Relaxed structures: Fm-3m Al(111) on C2/m AlNbO4(110)

11 cells of Al(111) on 2 of AlNbO4(110), with [21-3] along [1-12]; the film is strained by +3.7% and +0.4% in the plane and −1.4% along its normal. The learned potential PET-MAD placed the film on the substrate, for up to three pairs of terminations. DFT then relaxed up to 6 Å on each side of the interface, with the rest of the substrate held and the rest of the film rigid, and the same atoms of each slab alone.

The interface (Al90Nb24O96), relaxed in r2SCAN+rVV10:
210
Lattice="-4.4462 6.1866 0 -8.2298 -6.1866 0 0 0 48" pbc="T T F"
O -10.573 -0.026 7.202
O -4.235 -0.026 7.202
O -8.838 2.087 7.556
O -2.5 2.087 7.556
O -8.675 -1.704 7.673
O -2.337 -1.704 7.673
Al -8.878 0.165 7.846
Al -2.54 0.165 7.846
O -7.07 0.463 7.959
O -0.732 0.463 7.959
Nb -8.951 -3.448 8.124
Nb -7.06 2.739 8.124
O -7.184 -4.009 8.572
O -5.292 2.178 8.572
Nb -11.686 -0.088 8.655
Nb -5.348 -0.088 8.655
O -5.53 -1.879 8.91
O -3.638 4.307 8.91
Al -5.476 -3.663 9.145
Al -3.585 2.523 9.145
O -9.678 0.585 9.443
O -3.34 0.585 9.443
O -9.759 -3.369 9.771
O -7.867 2.817 9.771
O -11.825 0.338 10.704
O -5.487 0.338 10.704
O -5.599 -3.661 11.05
O -3.707 2.526 11.05
Al -9.973 0.57 11.3
Al -3.635 0.57 11.3
O -9.787 -1.235 11.555
O -3.448 -1.235 11.555
Nb -9.929 -3.009 11.691
Nb -8.037 3.178 11.691
O -8.211 0.881 11.833
O -1.873 0.881 11.833
O -8.25 -3.587 12.212
O -6.358 2.6 12.212
Nb -8.409 -5.885 12.381
Nb -6.518 0.302 12.381
O -6.652 -1.481 12.509
O -4.761 4.705 12.509
Al -6.505 -3.295 12.728
Al -4.613 2.892 12.728
O -10.84 0.944 12.948
O -4.502 0.944 12.948
O -4.657 -3.073 13.283
O -2.765 3.113 13.283
O -8.463 -5.494 14.302
O -6.572 0.693 14.302
O -6.726 -3.325 14.637
O -4.834 2.862 14.637
Al -11.061 0.914 14.857
Al -4.723 0.914 14.857
O -10.914 -0.9 15.075
O -4.576 -0.9 15.075
Nb -4.711 -2.683 15.203
Nb -2.819 3.504 15.203
O -9.316 1.206 15.372
O -2.978 1.206 15.372
O -9.362 -3.247 15.782
O -7.47 2.94 15.782
Nb -7.63 0.642 15.952
Nb -1.292 0.642 15.952
O -7.765 -1.141 16.079
O -5.873 5.046 16.079
Al -7.617 -2.955 16.298
Al -5.725 3.232 16.298
O -7.506 -4.903 16.518
O -5.614 1.284 16.518
O -5.769 -2.733 16.853
O -3.877 3.453 16.853
O -7.684 1.033 17.872
O -1.346 1.033 17.872
O -7.838 -2.984 18.207
O -5.947 3.202 18.207
Al -7.727 -4.932 18.427
Al -5.835 1.254 18.427
O -12.026 -0.559 18.646
O -5.688 -0.559 18.646
Nb -5.823 -2.343 18.773
Nb -3.931 3.844 18.773
O -10.429 1.546 18.943
O -4.091 1.546 18.943
O -10.474 -2.907 19.353
O -4.136 -2.907 19.353
Nb -8.742 0.982 19.522
Nb -2.404 0.982 19.522
O -8.877 -0.801 19.65
O -2.539 -0.801 19.65
Al -8.729 -2.615 19.869
Al -6.838 3.572 19.869
O -8.618 -4.563 20.089
O -6.727 1.624 20.089
O -6.881 -2.393 20.423
O -4.989 3.794 20.423
O -8.796 1.373 21.442
O -2.458 1.373 21.442
O -8.951 -2.644 21.777
O -7.059 3.542 21.777
Al -8.84 -4.592 21.997
Al -6.948 1.595 21.997
O -6.8 -0.219 22.216
O -0.462 -0.219 22.216
Nb -6.935 -2.003 22.344
Nb -5.043 4.184 22.344
O -7.1 -4.288 22.536
O -5.216 1.908 22.536
O -5.25 -2.569 22.925
O -3.35 3.623 22.904
Nb -9.866 1.334 23.146
Nb -3.522 1.343 23.108
O -10 -0.454 23.201
O -3.658 -0.442 23.194
Al -9.833 -2.259 23.391
Al -3.504 -2.253 23.392
O -7.843 1.966 23.671
O -1.492 1.961 23.654
O -7.999 -2.037 23.989
O -6.093 4.176 24.005
O -3.557 1.757 25.021
O -9.922 1.638 25.088
O -10.068 -2.289 25.293
O -3.747 -2.24 25.255
Al -8.096 1.912 25.545
Al -1.714 1.917 25.522
Nb -8.08 -1.677 25.919
O -7.913 0.115 25.875
O -1.667 0.135 25.864
Nb -6.221 4.532 25.916
O -8.222 -4.009 26.099
O -6.383 2.341 26.103
O -6.393 -2.29 26.467
O -4.484 4.04 26.47
O -4.88 -0.078 26.617
Al -4.677 -1.85 26.744
Nb -4.694 1.715 26.701
Al -10.92 -1.972 26.847
Nb -6.561 -4.48 26.876
O -10.882 -0.214 27.203
O -2.702 2.395 27.25
O -8.871 2.475 27.217
O -9.079 -1.94 27.585
O -2.966 -1.677 27.655
Al -7.897 2.911 28.777
Al -2.82 2.279 29.121
Al -2.976 -0.507 29.226
Al -10.78 -0.38 29.159
Al -8.529 -2.386 29.274
Al -5.467 1.531 29.442
Al -8.725 -5.267 29.453
Al -6.231 -3.914 29.533
Al -5.767 -1.256 29.528
Al -4.84 4.27 29.477
Al -8.054 0.354 29.587
Al -10.089 -2.262 31.526
Al -2.367 -1.769 31.546
Al -7.756 -3.947 31.733
Al -4.974 -2.843 31.662
Al -7.429 -1.185 31.721
Al -4.696 -0.04 31.674
Al -9.813 0.559 31.688
Al -2.123 1.066 31.668
Al -7.104 1.665 31.722
Al -4.408 2.75 31.661
Al -4.162 5.615 31.716
Al -9.353 -3.784 33.94
Al -6.705 -2.659 33.94
Al -4.056 -1.535 33.94
Al -9.069 -0.972 33.94
Al -1.407 -0.41 33.94
Al -6.421 0.153 33.94
Al -11.434 0.715 33.94
Al -3.772 1.278 33.94
Al -8.786 1.84 33.94
Al -6.137 2.965 33.94
Al -3.488 4.09 33.94
Al -8.659 -5.284 36.205
Al -6.011 -4.159 36.205
Al -8.376 -2.472 36.205
Al -5.727 -1.347 36.205
Al -10.741 -0.785 36.205
Al -3.078 -0.222 36.205
Al -8.092 0.34 36.205
Al -5.443 1.465 36.205
Al -2.795 2.59 36.205
Al -7.808 3.152 36.205
Al -5.159 4.277 36.205
Al -7.666 -3.963 38.465
Al -5.017 -2.838 38.465
Al -10.031 -2.276 38.465
Al -2.368 -1.713 38.465
Al -7.382 -1.151 38.465
Al -4.733 -0.026 38.465
Al -9.747 0.537 38.465
Al -2.085 1.099 38.465
Al -7.098 1.661 38.465
Al -4.45 2.786 38.465
Al -4.166 5.598 38.465
Al -9.327 -3.766 40.756
Al -6.678 -2.641 40.756
Al -4.029 -1.517 40.756
Al -9.043 -0.954 40.756
Al -1.381 -0.392 40.756
Al -6.394 0.171 40.756
Al -11.408 0.733 40.756
Al -3.745 1.295 40.756
Al -8.759 1.858 40.756
Al -6.11 2.983 40.756
Al -3.462 4.108 40.756

The strained slab of Fm-3m Al(111) alone (Al66), relaxed in r2SCAN+rVV10:
66
Lattice="-4.4462 6.1866 0 -8.2298 -6.1866 0 0 0 25.6" pbc="T T F"
Al -8.699 -5.228 7.117
Al -6.05 -4.103 7.117
Al -8.415 -2.416 7.117
Al -5.767 -1.291 7.117
Al -10.78 -0.729 7.117
Al -3.118 -0.166 7.117
Al -8.131 0.396 7.117
Al -5.483 1.521 7.117
Al -2.834 2.646 7.117
Al -7.848 3.208 7.117
Al -5.199 4.333 7.117
Al -7.711 -3.906 9.408
Al -5.063 -2.781 9.408
Al -10.076 -2.219 9.408
Al -2.414 -1.656 9.408
Al -7.428 -1.094 9.408
Al -4.779 0.031 9.408
Al -9.793 0.593 9.408
Al -2.13 1.156 9.408
Al -7.144 1.718 9.408
Al -4.495 2.843 9.408
Al -4.211 5.655 9.408
Al -9.366 -3.71 11.667
Al -6.717 -2.585 11.667
Al -4.068 -1.46 11.667
Al -9.082 -0.898 11.667
Al -1.42 -0.335 11.667
Al -6.433 0.227 11.667
Al -11.447 0.789 11.667
Al -3.785 1.352 11.667
Al -8.798 1.914 11.667
Al -6.15 3.039 11.667
Al -3.501 4.164 11.667
Al -8.672 -5.21 13.932
Al -6.023 -4.085 13.932
Al -8.388 -2.398 13.932
Al -5.74 -1.273 13.932
Al -10.753 -0.71 13.932
Al -3.091 -0.148 13.932
Al -8.104 0.414 13.932
Al -5.456 1.539 13.932
Al -2.807 2.664 13.932
Al -7.821 3.227 13.932
Al -5.172 4.351 13.932
Al -7.678 -3.889 16.192
Al -5.03 -2.764 16.192
Al -10.043 -2.201 16.192
Al -2.381 -1.639 16.192
Al -7.395 -1.076 16.192
Al -4.746 0.048 16.192
Al -9.76 0.611 16.192
Al -2.097 1.173 16.192
Al -7.111 1.736 16.192
Al -4.462 2.86 16.192
Al -4.178 5.673 16.192
Al -9.339 -3.692 18.483
Al -6.691 -2.567 18.483
Al -4.042 -1.442 18.483
Al -9.056 -0.88 18.483
Al -1.393 -0.317 18.483
Al -6.407 0.245 18.483
Al -11.42 0.807 18.483
Al -3.758 1.37 18.483
Al -8.772 1.932 18.483
Al -6.123 3.057 18.483
Al -3.474 4.182 18.483
